Relaxed structures from a DFT study of N on O's site in amorphous In-Ga-Zn oxide (In:Ga:Zn = 3:1:1)

They can include metastable forms and reference structures, such as a clean host or a free molecule. Learned potentials proposed many of the starting structures, and made any amorphous part.

A periodic cell (Ga14In42NO97Zn14, charge +1), relaxed in r2SCAN:
168
Lattice="13.011 0 0 0 13.011 0 0 0 13.011" pbc="T T T"
Zn 1.034 8.21 0.112
O 5.085 9.803 0.186
In 6.115 0.831 0.462
In 1.476 2.949 0.476
O 12.529 9.445 0.481
O 2.619 4.735 0.75
In 8.874 11.348 0.794
In 11.172 3.265 0.872
Zn 6.573 8.739 0.91
Ga 3.569 10.849 0.852
In 4.391 3.552 1.077
O 6.179 5.083 1.13
O 12.805 0.841 1.257
In 7.596 3.48 1.335
Zn 10.97 8.634 1.301
In 0.157 11.349 1.303
O 9.957 1.589 1.513
O 9.484 4.512 1.533
O 2.143 11.926 1.488
O 4.83 12.326 1.582
O 8.12 9.615 1.695
O 7.659 12.817 1.722
N 12.915 2.267 1.771
O 10.85 11.47 1.762
O 5.864 2.338 1.865
O 1.311 7.582 1.899
O 2.794 2.242 2.079
Zn 11.202 0.37 2.312
In 2.237 5.893 2.533
O 5.867 7.755 2.544
O 3.39 9.725 2.512
In 3.217 0.269 2.672
Ga 5.772 5.933 2.755
Zn 8.748 1.158 2.944
O 4.099 5.058 2.993
O 10.587 8.734 3.127
O 0.113 10.498 3.201
O 7.97 3.083 3.319
In 6.287 12.216 3.261
In 1.622 9.005 3.446
Ga 4.808 9.032 3.383
O 1.123 4.51 3.548
In 1.162 2.466 3.65
In 8.12 8.899 3.721
In 10.963 10.706 3.778
In 9.711 4.181 3.876
O 11.385 5.339 3.861
O 6.14 10.231 3.876
O 8.72 6.819 3.993
Zn 10.642 7.108 4.13
O 11.783 12.777 4.068
O 4.704 0.232 4.185
O 1.725 0.442 4.286
O 6.208 5.33 4.424
O 8.963 10.743 4.365
O 7.759 0.285 4.455
O 9.987 2.14 4.504
O 1.755 7.122 4.539
In 0.56 11.804 4.939
In 4.466 4.277 4.993
In 0.155 5.668 4.99
O 4.298 8.592 5.096
In 7.727 2.264 5.247
O 3.125 2.601 5.247
O 1.532 9.971 5.372
In 11.356 1.101 5.65
Ga 4.45 1.257 5.643
O 0.035 2.473 5.55
In 7.617 6.219 5.711
O 11.928 7.355 5.703
O 7.271 8.404 5.734
Ga 8.344 11.846 5.709
O 8.604 4.237 5.767
O 11.778 10.645 5.833
O 5.704 2.632 5.987
In 5.636 9.842 6.123
In 2.966 7.544 6.294
O 6.59 11.739 6.326
O 3.652 5.52 6.416
In 13.002 9.026 6.439
In 1.693 1.363 6.463
O 9.861 12.739 6.471
O 0.153 12.953 6.805
O 0.733 5.175 6.908
O 3.517 0.407 7.014
O 10.948 4.799 7.116
O 8.058 2.068 7.323
Ga 9.491 3.667 7.335
O 8.922 10.542 7.256
Ga 10.678 11.018 7.309
O 6.557 5.445 7.433
O 9.007 6.793 7.353
O 10.818 2.215 7.517
In 12.555 3.558 7.508
In 11.098 6.769 7.567
O 1.366 8.03 7.58
O 4.009 10.401 7.635
In 8.239 8.697 7.712
In 2.523 4.585 7.899
O 11.31 9.091 7.918
In 6.452 3.367 7.987
O 4.275 7.567 8.026
O 1.484 2.729 8.077
O 6.39 9.512 8.171
Zn 6.676 11.471 8.25
In 9.448 0.761 8.327
Ga 3.606 12.08 8.338
Ga 5.084 5.986 8.458
O 4.517 4.171 8.749
Zn 0.014 12.61 8.759
O 8.542 4.077 8.896
Ga 4.606 9.154 8.949
O 10.989 12.013 8.879
O 1.942 12.033 9.239
O 8.006 12.499 9.241
In 8.075 6.016 9.345
O 5.192 12.24 9.371
O 11.984 6.959 9.54
O 12.389 3.767 9.643
O 2.282 5.779 9.6
In 1.422 7.72 9.629
O 8.844 7.918 9.694
Ga 11.572 8.796 9.707
O 6.342 2.494 9.949
O 6.114 6.378 9.945
Zn 6.491 0.588 10.043
O 12.766 0.953 10.13
O 3.33 1.85 10.105
O 2.975 9.048 10.145
In 1.315 2.417 10.184
O 9.462 1.68 10.261
Zn 11.238 2.371 10.274
O 0.189 9.486 10.333
In 9.385 11.613 10.52
O 5.402 9.252 10.647
Ga 4.666 2.941 10.708
Zn 8.162 3.147 10.799
O 10.473 9.787 10.819
In 12.622 5.367 11.006
In 1.913 10.805 10.955
O 8.118 5.071 11.464
In 5.756 11.075 11.501
O 1.228 4.006 11.612
In 8.686 8.605 11.625
Zn 3.313 0.609 11.705
In 2.751 5.564 11.713
O 0.99 6.898 11.676
O 4.603 4.436 11.775
O 6.663 12.85 11.796
Ga 3.998 8.752 11.861
Zn 11.99 10.313 11.863
O 7.971 10.52 11.852
O 3.639 11.76 11.936
In 6.053 5.996 12.013
Ga 12.777 0.643 12.098
O 1.508 1.341 12.155
O 11.447 1.957 12.21
O 0.143 11.831 12.183
O 4.155 7.016 12.336
O 10.008 12.37 12.308
Zn 9.504 1.208 12.481
O 4.543 1.945 12.482
O 11.262 4.873 12.479
O 7.888 2.314 12.643
O 2.437 9.573 12.71
O 7.407 7.396 12.774
O 10.213 7.741 12.821
In 9.43 5.855 12.915

A periodic cell (Ga14In42NO97Zn14, charge +1), relaxed in HSE06:
168
Lattice="13.011 0 0 0 13.011 0 0 0 13.011" pbc="T T T"
Zn 1.055 8.191 0.111
O 5.073 9.812 0.189
In 6.114 0.833 0.476
In 1.491 2.958 0.473
O 12.541 9.424 0.466
O 2.641 4.726 0.75
In 8.866 11.339 0.806
In 11.181 3.238 0.859
Zn 6.567 8.739 0.927
Ga 3.564 10.854 0.852
In 4.398 3.551 1.095
O 6.176 5.08 1.14
O 12.826 0.881 1.27
In 7.603 3.496 1.341
Zn 10.983 8.61 1.292
In 0.173 11.308 1.29
O 9.978 1.573 1.532
O 9.509 4.49 1.508
O 2.14 11.928 1.484
O 4.818 12.346 1.591
N 12.927 2.285 1.748
O 8.111 9.625 1.719
O 7.643 12.803 1.729
O 10.854 11.454 1.76
O 5.881 2.351 1.856
O 1.354 7.579 1.903
O 2.792 2.244 2.082
Zn 11.234 0.342 2.3
In 2.235 5.878 2.533
O 5.821 7.758 2.547
O 3.381 9.739 2.523
In 3.198 0.273 2.673
Ga 5.758 5.94 2.755
Zn 8.736 1.145 2.936
O 4.09 5.064 3.01
O 10.662 8.727 3.124
O 0.132 10.508 3.192
O 8 3.077 3.316
In 6.265 12.229 3.27
Ga 4.795 9.046 3.396
O 1.103 4.522 3.546
In 1.623 9.007 3.451
In 1.139 2.478 3.636
In 8.091 8.936 3.748
In 10.979 10.69 3.773
In 9.755 4.114 3.893
O 11.362 5.334 3.905
O 6.131 10.244 3.874
O 8.697 6.904 4.012
Zn 10.622 7.111 4.139
O 11.779 12.762 4.081
O 4.686 0.245 4.181
O 1.708 0.458 4.275
O 6.208 5.336 4.418
O 8.986 10.738 4.375
O 7.744 0.284 4.46
O 9.986 2.106 4.523
O 1.739 7.139 4.548
In 0.555 11.81 4.937
In 4.476 4.29 5.005
In 0.156 5.685 4.993
O 4.278 8.624 5.109
In 7.734 2.263 5.247
O 3.132 2.62 5.256
O 1.503 9.979 5.366
O 0.024 2.465 5.541
Ga 4.441 1.273 5.638
In 11.359 1.081 5.662
In 7.62 6.224 5.699
O 11.925 7.348 5.724
Ga 8.351 11.839 5.709
O 8.629 4.24 5.754
O 7.237 8.411 5.751
O 11.779 10.64 5.838
O 5.713 2.633 5.977
In 5.629 9.845 6.138
In 2.963 7.549 6.292
O 6.603 11.718 6.325
In 1.688 1.381 6.448
O 3.625 5.53 6.395
In 12.998 9.019 6.436
O 9.852 12.738 6.486
O 0.165 12.963 6.797
O 0.728 5.146 6.886
O 3.502 0.415 6.999
O 10.937 4.801 7.202
O 8.058 2.082 7.32
Ga 9.48 3.666 7.343
O 8.931 10.524 7.252
Ga 10.678 11.01 7.312
O 6.551 5.443 7.399
O 8.996 6.81 7.351
O 10.816 2.212 7.511
In 12.549 3.556 7.512
In 11.08 6.778 7.574
O 1.367 8.032 7.574
O 4.015 10.411 7.637
In 8.217 8.7 7.71
In 2.519 4.591 7.886
O 11.326 9.088 7.921
In 6.446 3.378 7.985
O 4.272 7.566 8.025
O 1.485 2.735 8.07
O 6.385 9.517 8.181
In 9.44 0.764 8.329
Zn 6.673 11.477 8.252
Ga 3.606 12.092 8.327
Ga 5.095 5.989 8.438
O 4.516 4.188 8.703
Zn 0.021 12.612 8.756
O 8.506 4.089 8.885
Ga 4.599 9.159 8.945
O 10.987 12.005 8.88
O 1.95 12.019 9.239
In 8.078 6.023 9.342
O 8.022 12.492 9.253
O 5.19 12.261 9.35
O 11.973 6.955 9.54
O 12.416 3.752 9.649
O 2.258 5.768 9.588
In 1.433 7.714 9.617
O 8.818 7.92 9.691
Ga 11.585 8.793 9.704
O 6.332 2.493 9.943
O 6.124 6.354 9.929
Zn 6.494 0.581 10.048
O 12.797 0.953 10.137
O 3.33 1.869 10.122
O 2.97 9.039 10.138
O 9.468 1.701 10.241
In 1.325 2.425 10.178
Zn 11.259 2.35 10.277
O 0.201 9.478 10.33
In 9.385 11.586 10.524
O 5.376 9.283 10.645
Ga 4.679 2.925 10.741
Zn 8.158 3.151 10.796
O 10.48 9.772 10.819
In 1.931 10.792 10.94
In 12.65 5.357 10.988
O 8.14 5.09 11.462
In 5.753 11.072 11.525
O 1.25 4.005 11.611
In 8.668 8.589 11.622
Zn 3.312 0.614 11.716
In 2.76 5.555 11.696
O 1.001 6.884 11.661
O 4.613 4.444 11.761
Zn 12.011 10.301 11.85
O 6.627 12.851 11.81
Ga 3.995 8.757 11.86
O 7.971 10.503 11.852
O 3.633 11.759 11.93
In 6.048 6.005 11.998
Ga 12.8 0.645 12.107
O 1.515 1.356 12.162
O 11.444 1.927 12.213
O 0.137 11.834 12.198
O 4.148 7.015 12.297
O 9.958 12.357 12.311
Zn 9.501 1.201 12.489
O 4.549 1.953 12.499
O 11.307 4.853 12.471
O 7.901 2.33 12.656
O 7.35 7.428 12.743
O 2.439 9.575 12.699
O 10.165 7.721 12.836
In 9.484 5.814 12.886

A periodic cell (Ga14In42NO97Zn14, net moment 1 μB), relaxed in r2SCAN:
168
Lattice="13.011 0 0 0 13.011 0 0 0 13.011" pbc="T T T"
Zn 1.039 8.197 0.11
O 5.106 9.783 0.172
In 6.127 0.835 0.475
In 1.348 2.917 0.5
O 12.536 9.449 0.467
O 2.57 4.709 0.757
In 8.83 11.357 0.784
In 11.108 3.361 0.858
Zn 6.571 8.71 0.913
Ga 3.612 10.804 0.857
O 12.803 0.341 1.047
In 4.338 3.533 1.056
O 6.177 5.094 1.116
In 0.229 11.336 1.229
In 7.575 3.488 1.338
Zn 10.924 8.771 1.311
O 10.002 1.622 1.526
O 9.431 4.58 1.536
O 2.225 11.841 1.535
O 4.862 12.324 1.586
O 8.071 9.619 1.71
O 7.67 12.854 1.731
O 10.698 11.379 1.78
O 5.829 2.36 1.866
O 1.276 7.564 1.905
N 12.855 2.983 1.994
O 2.727 2.219 2.067
Zn 11.283 0.333 2.174
In 2.223 5.889 2.522
O 3.414 9.628 2.492
O 5.917 7.742 2.574
In 3.215 0.266 2.667
Ga 5.78 5.917 2.753
Zn 8.818 1.177 2.966
O 4.102 5.067 2.958
O 10.514 8.732 3.151
O 0.079 10.492 3.16
O 7.976 3.102 3.313
In 6.302 12.222 3.261
In 1.608 9.032 3.432
Ga 4.831 9.005 3.405
In 1.171 2.527 3.695
In 8.154 8.867 3.711
O 1.406 4.564 3.841
In 10.924 10.729 3.773
In 9.698 4.248 3.884
O 11.444 5.335 3.869
O 6.121 10.246 3.9
O 8.753 6.728 4.004
O 11.753 12.799 4.025
Zn 10.678 7.096 4.108
O 4.708 0.242 4.177
O 1.707 0.47 4.275
O 6.172 5.328 4.441
O 8.935 10.727 4.405
O 7.774 0.297 4.453
O 9.968 2.187 4.532
O 1.73 7.21 4.575
In 0.525 11.828 4.887
In 4.399 4.289 4.97
In 0.183 5.71 5.049
O 4.336 8.57 5.12
In 7.72 2.281 5.237
O 3.126 2.586 5.267
O 1.523 10.029 5.356
In 11.345 1.112 5.625
Ga 4.461 1.26 5.643
O 0.034 2.472 5.579
In 7.598 6.207 5.717
O 11.928 7.375 5.705
O 7.306 8.394 5.71
Ga 8.338 11.869 5.713
O 8.578 4.242 5.778
O 11.76 10.654 5.817
O 5.702 2.642 5.982
In 5.664 9.854 6.116
In 2.972 7.557 6.303
O 6.591 11.762 6.344
O 3.63 5.519 6.431
In -0.001 9.051 6.425
In 1.691 1.338 6.476
O 9.861 12.746 6.469
O 0.139 12.946 6.799
O 3.532 0.402 7.009
O 0.703 5.204 6.988
O 10.944 4.782 7.065
O 8.052 2.062 7.322
Ga 9.485 3.662 7.33
O 8.911 10.562 7.295
Ga 10.674 11.027 7.301
O 9.004 6.778 7.355
O 10.809 2.211 7.509
In 12.545 3.543 7.517
O 6.551 5.447 7.453
In 11.097 6.744 7.548
O 1.367 8.052 7.574
O 4.035 10.392 7.624
In 8.27 8.692 7.698
In 2.51 4.568 7.913
O 11.289 9.086 7.889
In 6.447 3.36 7.984
O 4.281 7.564 8.024
O 1.477 2.711 8.091
O 6.413 9.498 8.156
In 9.459 0.773 8.335
Zn 6.719 11.457 8.261
Ga 3.63 12.072 8.323
Ga 5.06 5.971 8.466
O 4.512 4.151 8.746
Zn 0.025 12.614 8.768
O 8.546 4.075 8.896
Ga 4.63 9.147 8.94
O 10.995 12.019 8.872
O 1.964 12.024 9.195
In 8.049 6.01 9.345
O 8.024 12.51 9.255
O 5.216 12.228 9.367
O 11.931 6.924 9.522
O 12.37 3.761 9.637
O 2.33 5.788 9.605
In 1.436 7.706 9.619
O 8.826 7.91 9.691
Ga 11.558 8.766 9.672
O 6.342 2.492 9.954
O 6.087 6.374 9.95
Zn 6.508 0.587 10.052
O 3.321 1.835 10.11
O 2.994 9.04 10.129
O 12.757 0.934 10.157
In 1.299 2.394 10.21
O 9.477 1.686 10.28
Zn 11.264 2.356 10.332
O 0.196 9.407 10.266
In 9.427 11.632 10.522
O 5.419 9.247 10.64
Ga 4.658 2.921 10.712
Zn 8.172 3.146 10.809
O 10.483 9.781 10.792
In 1.936 10.795 10.918
In 12.579 5.364 10.997
O 8.077 5.066 11.46
In 5.753 11.081 11.488
O 1.183 4.001 11.616
In 8.682 8.631 11.608
Zn 3.305 0.596 11.728
In 2.717 5.542 11.73
O 0.97 6.882 11.67
O 4.573 4.415 11.784
Ga 4.005 8.735 11.846
Zn 12.043 10.257 11.805
O 7.978 10.541 11.844
O 6.666 12.852 11.806
O 3.66 11.745 11.928
In 6.032 5.975 12.011
O 0.263 11.72 11.959
Ga 12.791 0.544 12.163
O 1.513 1.34 12.168
O 11.517 1.996 12.261
O 4.143 6.999 12.333
O 10.027 12.388 12.31
O 11.152 4.919 12.41
Zn 9.553 1.228 12.511
O 4.555 1.924 12.479
O 7.907 2.313 12.661
O 2.457 9.541 12.7
O 7.407 7.387 12.752
In 9.355 5.926 12.919
O 10.176 7.805 12.855

A periodic cell (Ga14In42NO97Zn14, net moment 1 μB), relaxed in HSE06:
168
Lattice="13.011 0 0 0 13.011 0 0 0 13.011" pbc="T T T"
Zn 1.056 8.19 0.11
O 5.101 9.79 0.175
In 6.13 0.839 0.486
In 1.37 2.935 0.5
O 12.553 9.453 0.458
In 11.117 3.338 0.839
O 2.602 4.705 0.753
In 8.812 11.341 0.796
Zn 6.565 8.697 0.927
Ga 3.618 10.81 0.86
O 12.797 0.297 1.03
In 4.352 3.532 1.061
O 6.169 5.088 1.123
In 0.27 11.323 1.212
In 7.583 3.502 1.348
Zn 10.948 8.755 1.306
O 10.023 1.614 1.545
O 9.448 4.562 1.514
O 2.242 11.865 1.515
O 4.862 12.344 1.595
O 8.049 9.624 1.736
O 7.653 12.841 1.738
O 10.66 11.373 1.799
O 5.845 2.373 1.856
O 1.323 7.564 1.907
N 12.865 2.975 1.971
O 2.728 2.225 2.071
Zn 11.29 0.294 2.167
In 2.226 5.875 2.516
O 3.403 9.662 2.513
O 5.842 7.74 2.56
In 3.209 0.276 2.668
Ga 5.758 5.922 2.751
Zn 8.8 1.148 2.953
O 4.089 5.068 2.985
O 10.588 8.732 3.147
O 0.107 10.509 3.143
O 8.011 3.078 3.309
In 6.281 12.229 3.271
In 1.607 9.033 3.437
Ga 4.814 9.021 3.419
In 1.167 2.537 3.694
In 8.131 8.91 3.74
O 1.332 4.578 3.791
In 10.944 10.714 3.772
In 9.761 4.141 3.899
O 11.404 5.33 3.913
O 6.114 10.254 3.902
O 8.709 6.85 4.016
O 11.759 12.782 4.039
Zn 10.64 7.097 4.119
O 4.696 0.257 4.174
O 1.701 0.483 4.269
O 6.183 5.328 4.426
O 8.963 10.718 4.427
O 7.757 0.289 4.46
O 9.97 2.131 4.553
O 1.711 7.223 4.586
In 0.527 11.833 4.885
In 4.427 4.301 4.989
In 0.176 5.728 5.047
O 4.311 8.601 5.132
In 7.727 2.272 5.238
O 3.13 2.611 5.267
O 1.492 10.031 5.351
In 11.358 1.082 5.645
Ga 4.448 1.277 5.635
O 0.028 2.464 5.573
In 7.606 6.214 5.7
O 11.919 7.366 5.723
O 7.264 8.404 5.741
Ga 8.343 11.86 5.719
O 8.611 4.242 5.753
O 11.763 10.649 5.827
O 5.71 2.64 5.974
In 5.655 9.854 6.132
In 2.967 7.56 6.301
O 6.602 11.741 6.345
O 3.608 5.528 6.41
In 13.004 9.042 6.423
In 1.686 1.357 6.47
O 9.853 12.741 6.488
O 0.149 12.957 6.792
O 3.519 0.415 6.995
O 0.705 5.173 6.956
O 10.936 4.785 7.141
O 8.053 2.076 7.317
Ga 9.477 3.66 7.332
O 8.917 10.544 7.303
Ga 10.672 11.016 7.309
O 6.543 5.441 7.409
O 8.99 6.794 7.356
O 10.809 2.209 7.505
In 12.542 3.544 7.522
In 11.074 6.754 7.553
O 1.365 8.05 7.569
O 4.039 10.403 7.626
In 8.241 8.694 7.702
In 2.507 4.578 7.902
O 11.304 9.079 7.895
In 6.447 3.372 7.982
O 4.273 7.562 8.03
O 1.481 2.722 8.086
O 6.403 9.505 8.172
In 9.453 0.775 8.337
Zn 6.715 11.464 8.265
Ga 3.631 12.084 8.312
Ga 5.078 5.976 8.442
O 4.511 4.17 8.707
Zn 0.032 12.614 8.768
O 8.511 4.086 8.879
Ga 4.621 9.154 8.937
O 10.994 12.011 8.876
O 1.973 12.013 9.189
In 8.063 6.014 9.348
O 5.214 12.25 9.348
O 8.04 12.505 9.267
O 11.904 6.913 9.526
O 12.398 3.75 9.646
O 2.295 5.778 9.596
In 1.449 7.708 9.61
O 8.804 7.913 9.694
Ga 11.565 8.756 9.672
O 6.333 2.492 9.945
O 6.106 6.349 9.931
Zn 6.512 0.581 10.058
O 3.314 1.861 10.13
O 2.987 9.041 10.126
O 12.786 0.938 10.161
In 1.301 2.412 10.209
O 9.481 1.707 10.259
Zn 11.28 2.338 10.334
O 0.203 9.386 10.262
In 9.426 11.608 10.526
O 5.395 9.274 10.64
Ga 4.669 2.913 10.732
Zn 8.168 3.147 10.81
O 10.491 9.77 10.794
In 1.953 10.796 10.909
In 12.599 5.362 10.985
O 8.1 5.08 11.458
In 5.748 11.081 11.507
O 1.199 4.008 11.621
In 8.674 8.618 11.61
Zn 3.301 0.608 11.74
In 2.727 5.539 11.713
O 0.98 6.873 11.661
O 4.584 4.424 11.769
Ga 4.003 8.743 11.845
Zn 12.067 10.251 11.79
O 7.977 10.522 11.847
O 6.638 12.85 11.818
O 0.284 11.716 11.937
O 3.66 11.751 11.919
In 6.035 5.983 11.994
Ga 12.813 0.54 12.162
O 1.514 1.361 12.18
O 11.512 1.97 12.262
O 4.144 6.999 12.289
O 9.977 12.373 12.313
O 11.19 4.913 12.41
Zn 9.551 1.218 12.526
O 4.565 1.934 12.491
O 7.917 2.325 12.676
O 7.38 7.396 12.734
O 2.466 9.547 12.696
In 9.392 5.9 12.904
O 10.145 7.793 12.87

A periodic cell (Ga14In42NO97Zn14, charge -1), relaxed in r2SCAN:
168
Lattice="13.011 0 0 0 13.011 0 0 0 13.011" pbc="T T T"
Zn 1.094 8.13 0.107
O 5.099 9.765 0.146
O 12.598 9.321 0.441
In 6.16 0.821 0.461
In 1.267 2.835 0.537
O 2.537 4.638 0.744
Ga 3.59 10.787 0.832
In 8.83 11.335 0.753
O 12.603 0.115 0.914
In 11.19 3.476 0.902
Zn 6.549 8.677 0.894
In 4.326 3.475 1.052
O 6.226 5.08 1.099
In 0.159 11.23 1.2
In 7.619 3.467 1.331
Zn 10.825 8.905 1.305
O 9.441 4.621 1.526
O 2.179 11.81 1.512
O 10.074 1.696 1.579
O 10.697 10.913 1.591
O 4.855 12.309 1.566
O 8.002 9.615 1.71
O 7.701 12.84 1.712
O 5.86 2.345 1.845
O 1.367 7.536 1.914
O 2.75 2.19 2.061
N 12.828 2.828 2.063
Zn 11.825 1.051 2.346
In 2.235 5.82 2.484
O 5.893 7.709 2.546
O 3.426 9.64 2.492
In 3.194 0.225 2.66
Ga 5.8 5.882 2.734
O 4.132 5.007 2.889
Zn 8.921 1.174 2.984
O 10.429 8.709 3.225
O 0.06 10.458 3.163
In 6.319 12.221 3.232
O 7.987 3.139 3.315
In 1.628 9.035 3.432
Ga 4.844 8.989 3.389
In 1.197 2.605 3.698
In 8.213 8.877 3.687
In 10.911 10.787 3.682
In 9.673 4.334 3.887
O 11.511 5.327 3.876
O 6.106 10.253 3.896
O 11.762 12.852 3.939
O 1.617 4.603 4.003
O 8.808 6.541 4.007
Zn 10.717 7.075 4.108
O 4.712 0.225 4.159
O 1.695 0.474 4.261
O 8.921 10.811 4.312
O 7.785 0.326 4.422
O 9.997 2.23 4.531
O 6.119 5.348 4.457
O 1.684 7.275 4.636
In 4.333 4.295 4.939
In 0.51 11.835 4.856
In 0.218 5.716 5.07
O 4.36 8.543 5.109
In 7.713 2.296 5.214
O 3.129 2.561 5.271
O 1.539 10.068 5.35
In 11.355 1.123 5.615
Ga 4.475 1.246 5.626
O 0.051 2.48 5.584
O 7.366 8.383 5.634
In 7.591 6.181 5.71
O 11.934 7.364 5.723
Ga 8.346 11.893 5.676
O 8.553 4.22 5.805
O 11.754 10.662 5.754
O 5.697 2.638 5.968
In 5.686 9.855 6.074
In 2.983 7.562 6.312
O 6.604 11.771 6.321
O 3.628 5.515 6.442
In 0.012 9.051 6.381
O 9.874 12.749 6.436
In 1.693 1.319 6.46
O 0.122 12.945 6.779
O 3.539 0.385 6.989
O 0.702 5.201 7.021
O 10.94 4.76 7.052
O 8.924 10.549 7.208
O 8.043 2.03 7.307
Ga 9.484 3.637 7.328
O 9.007 6.764 7.339
Ga 10.686 11.021 7.256
O 10.813 2.198 7.499
In 12.546 3.528 7.516
O 6.554 5.446 7.462
In 11.1 6.718 7.539
O 1.372 8.071 7.57
O 4.057 10.376 7.597
In 8.305 8.685 7.662
In 2.514 4.53 7.91
O 11.295 9.101 7.852
In 6.453 3.342 7.971
O 4.293 7.549 8.022
O 1.473 2.68 8.096
O 6.434 9.473 8.1
Zn 6.728 11.439 8.233
In 9.463 0.756 8.314
Ga 3.637 12.053 8.298
Ga 5.049 5.945 8.465
O 4.517 4.119 8.73
O 10.998 12.005 8.836
Zn 0.023 12.594 8.754
O 8.54 4.055 8.889
Ga 4.653 9.137 8.916
O 1.968 12.001 9.155
O 8.039 12.472 9.232
In 8.037 5.993 9.334
O 5.226 12.207 9.34
O 11.906 6.912 9.507
O 12.357 3.752 9.63
O 2.364 5.761 9.596
In 1.464 7.677 9.601
Ga 11.567 8.764 9.629
O 8.806 7.903 9.662
O 6.346 2.467 9.948
Zn 6.534 0.562 10.027
O 6.074 6.34 9.953
O 12.732 0.914 10.14
O 3.308 1.812 10.118
O 3.016 9.025 10.107
O 9.481 1.663 10.24
In 1.284 2.362 10.223
O 0.215 9.351 10.227
Zn 11.248 2.355 10.35
In 9.46 11.652 10.524
O 5.444 9.231 10.612
Ga 4.666 2.873 10.721
Zn 8.196 3.107 10.813
O 10.495 9.774 10.761
In 1.938 10.768 10.887
In 12.585 5.35 10.982
O 8.091 5.046 11.449
In 5.751 11.066 11.476
O 1.163 3.96 11.623
O 0.995 6.843 11.646
In 8.677 8.633 11.575
Zn 3.283 0.571 11.743
In 2.716 5.485 11.728
O 4.575 4.372 11.79
Ga 4.021 8.706 11.822
Zn 12.076 10.141 11.804
O 7.986 10.542 11.821
O 6.657 12.837 11.783
O 0.253 11.652 11.85
O 3.655 11.721 11.908
In 6.036 5.936 12.011
Ga 12.747 0.475 12.114
O 1.482 1.28 12.171
O 11.546 2.041 12.271
O 4.14 6.966 12.311
O 10.017 12.415 12.309
O 11.171 4.984 12.42
O 4.562 1.88 12.472
Zn 9.647 1.248 12.651
O 7.944 2.283 12.663
O 7.391 7.383 12.711
O 2.477 9.505 12.677
In 9.342 5.953 12.915
O 10.135 7.841 12.868
